Relaxed structures from a DFT study of B in place of Al paired with Sc in place of Al at the 180° domain wall on (21-30) in wurtzite AlN

They can include metastable forms and reference structures, such as a clean host or a free molecule. Learned potentials proposed many of the starting structures, and made any amorphous part.

The defect with the wall at one place (Al106BN108Sc), relaxed in r2SCAN+rVV10:
216
Lattice="9.9454 0 0 0 8.2116 0 -0.0002 2.931 27.5021" pbc="T T T"
N 2.64 0.241 0.371
N 7.614 0.241 0.37
Al 4.555 0.253 0.377
Al 9.529 0.253 0.376
N 0.153 1.986 0.711
Al 2.069 1.972 0.714
N 5.126 1.985 0.712
Al 7.042 1.972 0.713
N 2.637 5.528 1.394
Al 4.557 5.53 1.402
N 7.61 5.527 1.393
Al 9.53 5.53 1.402
N 0.167 7.281 1.709
Al 2.054 7.274 1.7
N 5.14 7.28 1.708
Al 7.027 7.274 1.698
N 2.65 2.591 2.387
Al 4.541 2.589 2.381
N 7.624 2.591 2.384
Al 9.515 2.589 2.383
N 0.165 4.344 2.728
Al 2.057 4.348 2.721
N 5.138 4.343 2.727
Al 7.03 4.347 2.719
N 2.646 7.868 3.4
Al 4.543 7.87 3.403
N 7.62 7.868 3.397
Al 9.516 7.87 3.405
N 0.161 1.417 3.743
Al 2.059 1.415 3.743
N 5.133 1.417 3.74
Al 7.032 1.415 3.737
N 2.647 4.932 4.419
Al 4.544 4.932 4.421
N 7.62 4.932 4.415
Al 9.517 4.933 4.423
Al 7.033 6.692 4.75
N 0.161 6.694 4.758
Al 2.06 6.694 4.754
N 5.134 6.693 4.752
N 2.647 2.002 5.436
Al 4.545 2.002 5.434
N 7.621 2.003 5.426
Al 9.52 2.002 5.439
N 0.161 3.763 5.779
Al 2.059 3.762 5.776
N 5.134 3.761 5.774
Al 7.032 3.761 5.769
Al 4.545 7.279 6.447
N 7.622 7.279 6.443
N 2.647 7.28 6.45
Al 9.519 7.282 6.455
N 0.163 0.83 6.799
Al 2.06 0.828 6.792
N 5.133 0.826 6.787
Al 7.033 0.827 6.774
N 2.647 4.349 7.471
Al 4.547 4.347 7.469
N 7.62 4.35 7.463
Al 9.518 4.35 7.473
N 0.158 6.112 7.816
Al 2.056 6.109 7.805
N 5.134 6.11 7.801
Al 7.032 6.109 7.797
N 2.65 1.414 8.487
Al 4.548 1.413 8.482
N 7.625 1.413 8.454
Al 9.521 1.418 8.498
N 0.161 3.182 8.833
Al 2.057 3.173 8.821
N 5.136 3.169 8.821
Al 7.035 3.165 8.806
N 2.649 6.699 9.498
Al 4.538 6.696 9.495
N 7.62 6.698 9.496
Al 9.516 6.699 9.518
Al 2.062 8.451 9.844
N 5.142 8.45 9.844
Al 7.04 8.463 9.815
N 0.177 8.45 9.86
N 2.653 3.763 10.516
Al 4.537 3.756 10.518
N 7.629 3.764 10.491
Al 9.514 3.786 10.534
Al 2.073 5.516 10.832
N 5.095 5.508 10.813
Al 7.014 5.486 10.796
N 0.147 5.543 10.868
N 7.681 9.119 11.426
N 2.641 9.055 11.522
Al 4.551 9.058 11.522
Al 9.591 9.08 11.554
N 0.17 2.606 11.847
Al 2.076 2.584 11.849
Al 7.057 2.594 11.835
N 5.138 2.581 11.854
N 7.095 5.943 12.588
N 2.193 6.096 12.617
Al 5.187 6.07 12.607
Al 0.283 6.135 12.668
N 4.662 7.84 12.969
Sc 7.644 7.836 12.999
Al 2.674 7.852 12.969
N 9.777 7.934 13.121
Al 0.257 3.119 13.641
Al 5.222 3.147 13.649
N 2.167 3.17 13.63
N 7.159 3.112 13.655
Al 2.756 4.906 13.946
Al 7.726 4.862 13.946
N 9.614 4.886 13.944
N 4.637 4.9 13.956
B 0.316 8.448 14.606
N 1.969 8.454 14.632
Al 5.187 8.452 14.67
N 7.03 8.495 14.799
N 9.686 1.791 14.921
Al 2.685 1.981 14.961
N 4.579 1.982 14.968
Al 7.763 1.958 14.995
Al 0.264 5.55 15.601
N 2.15 5.51 15.629
Al 5.23 5.526 15.638
N 7.144 5.536 15.631
N 9.687 7.397 15.816
Al 2.68 7.278 15.969
N 4.58 7.265 15.983
Al 7.757 7.295 15.994
Al 0.265 2.546 16.625
Al 5.234 2.578 16.645
N 2.151 2.583 16.66
N 7.143 2.599 16.66
N 9.62 4.343 16.943
Al 2.746 4.341 16.98
N 4.648 4.339 16.984
Al 7.721 4.353 16.986
Al 0.264 7.891 17.608
N 2.151 7.87 17.669
Al 5.23 7.855 17.659
N 7.14 7.855 17.683
Al 2.752 9.622 18.004
N 4.652 9.618 18.002
Al 7.715 9.624 18.01
N 9.61 9.629 17.998
Al 0.264 4.925 18.652
N 2.16 4.929 18.672
Al 5.235 4.928 18.678
N 7.134 4.931 18.681
Al 2.746 6.689 19.011
N 4.645 6.687 19.017
Al 7.725 6.686 19.023
N 9.623 6.694 18.968
Al 0.264 10.21 19.688
N 2.162 10.209 19.695
Al 5.235 10.207 19.697
N 7.131 10.209 19.701
Al 2.749 3.757 20.028
N 4.646 3.755 20.031
Al 7.723 3.756 20.031
N 9.621 3.761 20.018
Al 0.262 7.276 20.683
N 2.159 7.275 20.704
Al 5.237 7.274 20.708
N 7.136 7.274 20.713
Al 2.749 9.034 21.047
N 4.647 9.033 21.049
Al 7.723 9.034 21.05
N 9.621 9.034 21.04
Al 0.264 4.343 21.715
N 2.161 4.343 21.721
Al 5.236 4.342 21.724
N 7.134 4.343 21.723
N 9.622 6.105 22.047
Al 2.749 6.102 22.059
N 4.647 6.101 22.062
Al 7.724 6.101 22.063
Al 0.263 9.62 22.737
N 2.161 9.621 22.741
Al 5.235 9.621 22.743
N 7.135 9.622 22.743
Al 2.751 3.17 23.073
N 4.648 3.17 23.078
Al 7.724 3.17 23.074
N 9.621 3.171 23.071
Al 0.264 6.689 23.746
N 2.162 6.686 23.753
Al 5.237 6.689 23.754
N 7.135 6.686 23.756
Al 2.752 8.444 24.091
N 4.649 8.446 24.097
Al 7.725 8.444 24.092
N 9.622 8.447 24.093
Al 0.266 3.755 24.771
N 2.158 3.76 24.767
Al 5.239 3.755 24.775
N 7.131 3.76 24.768
Al 2.753 5.514 25.111
N 4.644 5.512 25.108
Al 7.727 5.513 25.113
N 9.618 5.513 25.103
Al 0.269 9.04 25.793
N 2.156 9.034 25.786
Al 5.242 9.041 25.796
N 7.129 9.034 25.787
Al 2.738 10.784 26.092
N 4.659 10.787 26.101
Al 7.712 10.784 26.092
N 9.632 10.787 26.099
Al 0.254 6.131 26.778
N 2.169 6.118 26.782
Al 5.227 6.131 26.78
N 7.142 6.118 26.782
Al 2.74 7.85 27.118
Al 7.714 7.85 27.117
N 4.655 7.862 27.124
N 9.628 7.862 27.123

The defect with the wall at one place (Al106BN108Sc), relaxed in r2SCAN+rVV10:
216
Lattice="9.9454 0 0 0 8.2116 0 -0.0002 2.931 27.5021" pbc="T T T"
N 2.641 0.241 0.371
N 7.614 0.24 0.369
Al 4.556 0.253 0.377
Al 9.529 0.253 0.376
N 0.154 1.985 0.711
Al 2.069 1.972 0.715
N 5.126 1.985 0.711
Al 7.042 1.971 0.712
N 2.636 5.527 1.394
Al 4.557 5.53 1.402
N 7.609 5.527 1.391
Al 9.53 5.53 1.402
N 0.167 7.28 1.709
Al 2.054 7.273 1.701
N 5.139 7.28 1.709
Al 7.027 7.273 1.698
N 2.649 2.59 2.388
Al 4.54 2.589 2.381
N 7.623 2.59 2.382
Al 9.514 2.588 2.382
N 0.164 4.343 2.728
Al 2.056 4.347 2.721
N 5.137 4.343 2.726
Al 7.029 4.347 2.717
N 2.645 7.867 3.401
Al 4.542 7.869 3.404
N 7.618 7.867 3.396
Al 9.515 7.869 3.406
N 0.16 1.416 3.743
Al 2.057 1.413 3.744
N 5.131 1.416 3.74
Al 7.03 1.414 3.735
N 2.645 4.931 4.42
Al 4.542 4.932 4.42
N 7.619 4.931 4.413
Al 9.515 4.932 4.422
Al 7.031 6.691 4.75
N 0.159 6.692 4.758
Al 2.058 6.693 4.757
N 5.131 6.692 4.755
N 2.644 2 5.439
Al 4.542 2.001 5.434
N 7.619 2.002 5.423
Al 9.517 1.999 5.439
N 0.159 3.76 5.777
Al 2.056 3.761 5.775
N 5.131 3.76 5.773
Al 7.03 3.761 5.766
N 7.618 7.277 6.443
N 2.643 7.278 6.454
Al 4.542 7.279 6.451
Al 9.516 7.279 6.455
N 0.16 0.827 6.799
Al 2.057 0.827 6.796
N 5.128 0.827 6.79
Al 7.027 0.826 6.769
N 2.644 4.347 7.47
Al 4.542 4.347 7.467
N 7.618 4.35 7.456
Al 9.515 4.346 7.471
N 0.156 6.107 7.816
Al 2.055 6.106 7.811
N 5.132 6.107 7.806
Al 7.03 6.107 7.801
N 7.618 1.415 8.445
N 2.642 1.414 8.495
Al 4.54 1.415 8.487
Al 9.516 1.412 8.498
N 0.158 3.177 8.83
Al 2.054 3.176 8.824
N 5.13 3.175 8.82
Al 7.028 3.168 8.799
N 2.648 6.689 9.505
Al 4.543 6.695 9.5
N 7.611 6.698 9.499
Al 9.512 6.695 9.513
Al 2.059 8.444 9.848
N 5.12 8.456 9.849
Al 7.023 8.469 9.798
N 0.17 8.444 9.864
N 2.652 3.767 10.518
Al 4.54 3.76 10.52
N 7.618 3.767 10.477
Al 9.508 3.768 10.526
Al 7.017 5.496 10.835
N 0.173 5.529 10.871
Al 2.057 5.523 10.866
N 5.121 5.522 10.862
N 7.675 9.138 11.404
N 2.615 9.023 11.565
Al 4.519 9.036 11.561
Al 9.535 9.069 11.557
N 0.164 2.592 11.846
Al 2.075 2.582 11.841
N 5.113 2.578 11.848
Al 7.037 2.603 11.815
N 7.661 5.936 12.504
Al 4.528 6.141 12.539
N 2.591 6.133 12.559
Al 9.558 6.079 12.578
Al 1.974 7.861 12.918
N 5.07 7.869 12.905
Sc 7.2 7.851 12.902
N 0.028 7.903 13.058
Al 0.268 3.099 13.642
N 7.144 3.103 13.642
N 2.171 3.159 13.625
Al 5.213 3.159 13.636
Al 7.731 4.826 13.979
N 9.645 4.836 13.992
Al 2.731 4.89 13.971
N 4.649 4.904 13.955
B 0.316 8.462 14.692
N 1.951 8.469 14.694
Al 5.198 8.463 14.68
N 7.061 8.496 14.812
N 9.687 1.777 14.928
Al 2.699 1.979 14.961
N 4.584 1.986 14.964
Al 7.769 1.95 14.986
N 2.157 5.517 15.637
Al 5.237 5.531 15.62
N 7.147 5.537 15.628
Al 0.28 5.551 15.601
N 9.693 7.401 15.818
Al 2.695 7.281 15.97
N 4.587 7.271 15.973
Al 7.771 7.297 15.98
Al 0.271 2.555 16.629
Al 5.243 2.586 16.64
N 2.158 2.59 16.658
N 7.153 2.604 16.653
Al 2.757 4.344 16.986
N 4.657 4.347 16.979
N 9.627 4.349 16.951
Al 7.728 4.356 16.988
Al 0.274 7.893 17.616
N 2.159 7.871 17.671
Al 5.241 7.858 17.655
N 7.149 7.852 17.678
Al 2.759 9.625 18.002
N 4.66 9.622 17.996
Al 7.721 9.624 18.003
N 9.618 9.631 17.998
Al 0.272 4.927 18.657
N 2.168 4.932 18.675
Al 5.242 4.931 18.674
N 7.14 4.933 18.681
Al 2.753 6.692 19.014
N 4.652 6.69 19.014
Al 7.731 6.689 19.022
N 9.63 6.696 18.97
Al 0.269 10.212 19.688
N 2.168 10.211 19.694
Al 5.242 10.209 19.693
N 7.138 10.21 19.696
Al 2.755 3.759 20.029
N 4.653 3.757 20.028
Al 7.728 3.757 20.029
N 9.626 3.762 20.02
Al 0.268 7.278 20.685
N 2.165 7.277 20.705
Al 5.242 7.276 20.706
N 7.142 7.276 20.712
Al 2.754 9.036 21.046
N 4.652 9.035 21.047
Al 7.728 9.036 21.047
N 9.626 9.036 21.04
Al 0.269 4.345 21.716
N 2.166 4.344 21.721
Al 5.241 4.343 21.722
N 7.139 4.344 21.722
N 9.626 6.106 22.048
Al 2.753 6.104 22.06
N 4.652 6.103 22.06
Al 7.728 6.102 22.062
Al 0.267 9.621 22.737
N 2.166 9.622 22.74
Al 5.239 9.622 22.742
N 7.139 9.622 22.741
Al 2.755 3.171 23.073
N 4.652 3.172 23.076
Al 7.728 3.171 23.074
N 9.625 3.172 23.072
Al 0.267 6.69 23.746
N 2.165 6.687 23.753
Al 5.24 6.689 23.753
N 7.138 6.686 23.755
Al 2.755 8.445 24.09
N 4.652 8.447 24.096
Al 7.728 8.445 24.09
N 9.625 8.448 24.093
Al 0.269 3.755 24.771
N 2.16 3.76 24.767
Al 5.241 3.756 24.774
N 7.133 3.76 24.767
Al 2.756 5.514 25.112
N 4.647 5.513 25.107
Al 7.729 5.513 25.112
N 9.62 5.513 25.103
Al 0.271 9.041 25.793
N 2.158 9.034 25.785
Al 5.243 9.041 25.795
N 7.13 9.034 25.785
Al 2.74 10.784 26.092
N 4.66 10.787 26.101
Al 7.713 10.784 26.091
N 9.633 10.787 26.099
Al 0.256 6.131 26.778
N 2.171 6.117 26.782
Al 5.228 6.131 26.78
N 7.143 6.117 26.781
Al 2.741 7.85 27.118
Al 7.714 7.849 27.116
N 4.656 7.862 27.123
N 9.629 7.862 27.122

The defect with the wall at one place (Al106BN108Sc), relaxed in r2SCAN+rVV10:
216
Lattice="9.9454 0 0 0 8.2116 0 -0.0002 2.931 27.5021" pbc="T T T"
N 2.645 0.24 0.373
N 7.618 0.24 0.371
Al 4.559 0.252 0.379
Al 9.533 0.252 0.377
N 0.158 1.985 0.712
Al 2.073 1.972 0.715
N 5.13 1.985 0.712
Al 7.046 1.971 0.713
N 2.641 5.526 1.396
Al 4.561 5.529 1.404
N 7.614 5.526 1.394
Al 9.535 5.529 1.403
N 0.171 7.279 1.71
Al 2.058 7.273 1.702
N 5.144 7.279 1.71
Al 7.031 7.272 1.7
N 2.655 2.589 2.389
Al 4.545 2.588 2.383
N 7.628 2.59 2.384
Al 9.519 2.588 2.384
N 0.169 4.342 2.729
Al 2.061 4.347 2.723
N 5.142 4.342 2.729
Al 7.034 4.346 2.72
N 2.651 7.865 3.403
Al 4.548 7.868 3.407
N 7.624 7.865 3.399
Al 9.521 7.868 3.407
N 0.166 1.415 3.744
Al 2.063 1.413 3.745
N 5.137 1.415 3.742
Al 7.036 1.413 3.737
N 2.651 4.93 4.421
Al 4.548 4.93 4.423
N 7.625 4.93 4.416
Al 9.522 4.931 4.424
N 0.165 6.691 4.76
Al 2.065 6.691 4.759
N 5.138 6.691 4.758
Al 7.038 6.69 4.753
N 2.651 1.999 5.439
Al 4.549 2 5.436
N 7.625 2.001 5.425
Al 9.524 1.999 5.439
N 0.166 3.759 5.779
Al 2.064 3.76 5.778
N 5.138 3.759 5.777
Al 7.037 3.76 5.771
N 7.625 7.275 6.447
N 2.651 7.276 6.456
Al 4.55 7.276 6.455
Al 9.524 7.278 6.457
N 0.168 0.826 6.798
Al 2.065 0.825 6.796
N 5.136 0.825 6.791
Al 7.035 0.825 6.771
N 2.652 4.346 7.472
Al 4.551 4.346 7.472
N 7.626 4.348 7.463
Al 9.523 4.346 7.473
N 0.164 6.106 7.818
Al 2.064 6.105 7.814
N 5.14 6.106 7.812
Al 7.038 6.106 7.806
N 7.628 1.414 8.446
N 2.651 1.412 8.493
Al 4.548 1.413 8.488
Al 9.524 1.411 8.495
N 0.167 3.175 8.831
Al 2.064 3.174 8.828
N 5.139 3.171 8.825
Al 7.039 3.165 8.809
N 2.658 6.69 9.507
Al 4.554 6.691 9.51
N 7.62 6.698 9.507
Al 9.523 6.693 9.516
Al 2.07 8.446 9.847
Al 7.032 8.471 9.801
N 0.18 8.445 9.859
N 5.13 8.456 9.85
N 2.659 3.759 10.521
Al 4.554 3.756 10.522
N 7.623 3.759 10.489
Al 9.519 3.771 10.522
Al 7.028 5.492 10.84
N 0.18 5.533 10.876
Al 2.071 5.52 10.862
N 5.128 5.519 10.873
N 7.683 9.143 11.404
Al 9.547 9.061 11.548
N 2.621 9.025 11.564
Al 4.532 9.025 11.561
N 0.187 2.593 11.863
Al 2.063 2.586 11.87
N 5.141 2.577 11.883
Al 7.041 2.607 11.864
N 7.68 5.915 12.531
N 2.623 6.12 12.575
Al 4.529 6.112 12.579
Al 9.541 6.06 12.602
Al 1.979 7.862 12.909
N 5.077 7.857 12.902
Sc 7.215 7.853 12.898
N 0.026 7.9 13.048
N 2.627 3.179 13.544
N 7.65 3.113 13.582
Al 9.57 3.114 13.557
Al 4.536 3.178 13.557
Al 7.054 4.845 13.901
N 0.169 4.864 13.906
Al 2.072 4.904 13.891
N 5.131 4.905 13.895
B 0.318 8.47 14.688
N 1.946 8.464 14.686
Al 5.2 8.466 14.672
N 7.059 8.489 14.808
N 9.705 1.762 14.94
Al 7.764 1.926 15.025
Al 2.668 1.964 14.978
N 4.583 1.964 14.99
Al 0.257 5.567 15.634
N 2.169 5.528 15.659
Al 5.222 5.542 15.663
N 7.159 5.546 15.657
N 9.685 7.405 15.82
Al 2.7 7.28 15.966
N 4.586 7.276 15.973
Al 7.77 7.293 15.982
Al 0.271 2.555 16.617
Al 5.239 2.584 16.634
N 2.149 2.597 16.657
N 7.143 2.606 16.657
N 9.62 4.343 16.945
Al 2.755 4.349 16.979
N 4.65 4.341 16.984
Al 7.728 4.356 16.982
Al 0.273 7.899 17.616
N 2.159 7.877 17.668
Al 5.239 7.865 17.657
N 7.147 7.858 17.679
Al 2.759 9.63 18.003
N 4.658 9.626 18
Al 7.719 9.626 18.01
N 9.615 9.637 17.997
Al 0.271 4.926 18.655
N 2.166 4.933 18.674
Al 5.242 4.93 18.678
N 7.14 4.932 18.68
Al 2.751 6.694 19.01
N 4.651 6.691 19.012
Al 7.728 6.689 19.019
N 9.629 6.697 18.966
Al 0.269 10.214 19.687
N 2.167 10.213 19.693
Al 5.24 10.211 19.695
N 7.136 10.213 19.7
Al 2.754 3.762 20.029
N 4.652 3.759 20.031
Al 7.727 3.76 20.031
N 9.626 3.764 20.019
Al 0.268 7.278 20.683
N 2.164 7.278 20.703
Al 5.242 7.277 20.706
N 7.141 7.277 20.711
Al 2.754 9.037 21.046
N 4.652 9.036 21.048
Al 7.728 9.037 21.049
N 9.626 9.037 21.039
Al 0.269 4.346 21.716
N 2.166 4.345 21.722
Al 5.241 4.345 21.724
N 7.139 4.345 21.724
N 9.626 6.107 22.047
Al 2.753 6.105 22.059
N 4.652 6.104 22.061
Al 7.728 6.103 22.062
Al 0.267 9.622 22.737
N 2.166 9.623 22.74
Al 5.24 9.623 22.743
N 7.139 9.623 22.742
Al 2.756 3.172 23.074
N 4.653 3.172 23.078
Al 7.729 3.172 23.075
N 9.626 3.173 23.072
Al 0.269 6.691 23.746
N 2.166 6.688 23.753
Al 5.241 6.69 23.754
N 7.14 6.687 23.755
Al 2.756 8.446 24.091
N 4.654 8.448 24.097
Al 7.729 8.446 24.092
N 9.626 8.448 24.093
Al 0.271 3.756 24.772
N 2.162 3.76 24.768
Al 5.243 3.756 24.775
N 7.135 3.76 24.768
Al 2.758 5.514 25.112
N 4.649 5.513 25.108
Al 7.732 5.514 25.113
N 9.623 5.514 25.103
Al 0.273 9.041 25.794
N 2.16 9.034 25.787
Al 5.246 9.041 25.796
N 7.133 9.034 25.787
Al 2.742 10.785 26.094
N 4.663 10.787 26.102
Al 7.716 10.784 26.093
N 9.636 10.788 26.099
Al 0.259 6.13 26.779
N 2.174 6.117 26.783
Al 5.231 6.131 26.781
N 7.147 6.117 26.782
Al 2.744 7.85 27.119
Al 7.718 7.849 27.118
N 4.659 7.862 27.125
N 9.632 7.862 27.123

The defect with the wall at one place (Al106BN108Sc), relaxed in r2SCAN+rVV10:
216
Lattice="9.9454 0 0 0 8.2116 0 -0.0002 2.931 27.5021" pbc="T T T"
N 2.641 0.24 0.372
N 7.615 0.24 0.371
Al 4.556 0.253 0.378
Al 9.53 0.253 0.378
N 0.154 1.986 0.712
Al 2.07 1.972 0.715
N 5.127 1.986 0.712
Al 7.043 1.972 0.713
N 2.637 5.526 1.396
Al 4.557 5.529 1.404
N 7.61 5.526 1.394
Al 9.531 5.529 1.404
N 0.167 7.28 1.71
Al 2.054 7.273 1.702
N 5.14 7.28 1.71
Al 7.027 7.272 1.699
N 2.65 2.588 2.389
Al 4.541 2.587 2.383
N 7.624 2.589 2.385
Al 9.515 2.587 2.385
N 0.165 4.341 2.73
Al 2.056 4.346 2.724
N 5.137 4.341 2.728
Al 7.029 4.345 2.72
N 2.645 7.864 3.403
Al 4.542 7.867 3.406
N 7.618 7.864 3.398
Al 9.515 7.867 3.408
N 0.16 1.414 3.745
Al 2.058 1.411 3.746
N 5.132 1.414 3.741
Al 7.03 1.411 3.738
N 2.645 4.927 4.423
Al 4.542 4.928 4.424
N 7.619 4.928 4.417
Al 9.516 4.929 4.426
N 0.159 6.69 4.761
Al 2.058 6.689 4.759
N 5.131 6.689 4.757
Al 7.031 6.688 4.752
N 2.644 1.996 5.44
Al 4.542 1.996 5.436
N 7.619 1.998 5.427
Al 9.517 1.996 5.442
N 0.159 3.757 5.781
Al 2.057 3.756 5.779
N 5.131 3.756 5.777
Al 7.03 3.757 5.771
N 7.618 7.273 6.446
N 2.644 7.273 6.456
Al 4.542 7.273 6.453
Al 9.516 7.275 6.458
N 0.16 0.823 6.802
Al 2.057 0.822 6.798
N 5.128 0.822 6.79
Al 7.028 0.822 6.774
N 2.643 4.339 7.475
Al 4.542 4.341 7.472
N 7.618 4.344 7.462
Al 9.515 4.342 7.476
N 0.156 6.103 7.819
Al 2.055 6.1 7.813
N 5.132 6.101 7.809
Al 7.03 6.102 7.803
N 2.642 1.405 8.495
Al 4.539 1.408 8.487
N 7.618 1.41 8.451
Al 9.515 1.407 8.501
N 0.158 3.171 8.837
Al 2.055 3.167 8.833
N 5.13 3.167 8.825
Al 7.03 3.163 8.808
N 2.648 6.682 9.506
Al 4.543 6.685 9.505
N 7.612 6.694 9.5
Al 9.513 6.689 9.518
N 5.122 8.448 9.846
Al 7.026 8.463 9.806
N 0.165 8.44 9.867
Al 2.056 8.438 9.851
N 2.646 3.75 10.529
Al 4.542 3.75 10.523
N 7.616 3.758 10.488
Al 9.515 3.764 10.534
Al 7.024 5.495 10.835
N 0.168 5.533 10.88
Al 2.057 5.514 10.861
N 5.122 5.514 10.866
N 7.666 9.126 11.421
Al 4.517 9.021 11.545
N 2.603 9.008 11.563
Al 9.537 9.051 11.565
Al 7.025 2.604 11.847
N 0.172 2.59 11.883
Al 2.059 2.572 11.88
N 5.123 2.572 11.879
N 7.675 5.943 12.521
N 2.61 6.1 12.569
Al 4.516 6.093 12.567
Al 9.538 6.061 12.61
N 5.082 7.848 12.902
Sc 7.159 7.864 12.93
Al 1.983 7.854 12.957
N 0.027 7.903 13.09
N 2.655 3.128 13.589
Al 4.548 3.147 13.59
N 7.632 3.134 13.568
Al 9.514 3.095 13.59
N 0.169 4.846 13.908
Al 2.081 4.879 13.887
N 5.121 4.903 13.889
Al 7.047 4.871 13.877
N 2.656 8.445 14.577
Al 4.534 8.475 14.567
B 9.448 8.509 14.639
N 7.866 8.571 14.702
N 0.102 1.781 14.886
Al 2.027 1.919 14.893
N 5.181 1.967 14.908
Al 7.097 2.006 14.943
N 2.184 5.518 15.65
Al 0.274 5.571 15.627
N 7.165 5.557 15.637
Al 5.239 5.541 15.657
N 9.708 7.374 15.86
Al 2.744 7.243 15.999
N 4.666 7.263 15.996
Al 7.803 7.276 16.015
Al 0.22 2.571 16.648
N 2.141 2.589 16.648
Al 5.241 2.6 16.683
N 7.155 2.633 16.702
Al 2.754 4.33 16.965
N 4.646 4.345 16.98
Al 7.739 4.373 16.979
N 9.624 4.363 16.952
Al 0.288 7.898 17.61
N 2.171 7.875 17.664
Al 5.255 7.871 17.655
N 7.15 7.878 17.666
Al 2.753 9.633 17.985
N 4.649 9.626 18
Al 7.732 9.637 18.005
N 9.617 9.631 18.003
Al 0.278 4.938 18.659
N 2.173 4.934 18.666
Al 5.243 4.941 18.677
N 7.142 4.95 18.676
Al 2.759 6.694 19.012
N 4.658 6.699 19.014
Al 7.734 6.703 19.018
N 9.634 6.706 18.97
Al 0.273 10.218 19.69
N 2.169 10.215 19.686
Al 5.241 10.215 19.696
N 7.138 10.217 19.698
Al 2.756 3.763 20.023
N 4.655 3.764 20.027
Al 7.727 3.768 20.025
N 9.627 3.769 20.016
Al 0.271 7.284 20.685
N 2.167 7.281 20.702
Al 5.244 7.282 20.707
N 7.144 7.286 20.708
Al 2.755 9.041 21.042
N 4.653 9.041 21.047
Al 7.73 9.045 21.049
N 9.628 9.042 21.04
Al 0.27 4.35 21.715
N 2.167 4.348 21.718
Al 5.242 4.349 21.722
N 7.141 4.35 21.72
N 9.628 6.111 22.047
Al 2.755 6.108 22.058
N 4.654 6.108 22.06
Al 7.73 6.109 22.06
Al 0.269 9.626 22.738
N 2.167 9.626 22.738
Al 5.24 9.627 22.743
N 7.14 9.628 22.742
Al 2.756 3.175 23.072
N 4.653 3.177 23.076
Al 7.729 3.177 23.073
N 9.627 3.177 23.071
Al 0.269 6.694 23.746
N 2.166 6.69 23.752
Al 5.241 6.693 23.753
N 7.14 6.691 23.753
Al 2.756 8.449 24.09
Al 7.729 8.449 24.091
N 4.653 8.451 24.096
N 9.626 8.452 24.093
Al 0.27 3.759 24.771
N 2.162 3.763 24.766
Al 5.242 3.759 24.775
N 7.134 3.763 24.767
Al 2.757 5.517 25.111
N 4.648 5.516 25.107
Al 7.73 5.517 25.112
N 9.622 5.517 25.103
Al 0.272 9.043 25.794
N 2.159 9.036 25.785
Al 5.244 9.043 25.796
N 7.131 9.036 25.786
Al 2.741 10.786 26.092
N 4.661 10.79 26.101
Al 7.714 10.787 26.092
N 9.635 10.79 26.099
Al 0.256 6.132 26.779
N 2.172 6.118 26.783
Al 5.228 6.133 26.781
N 7.144 6.119 26.782
Al 2.741 7.851 27.118
N 4.657 7.864 27.124
Al 7.715 7.851 27.118
N 9.63 7.864 27.123
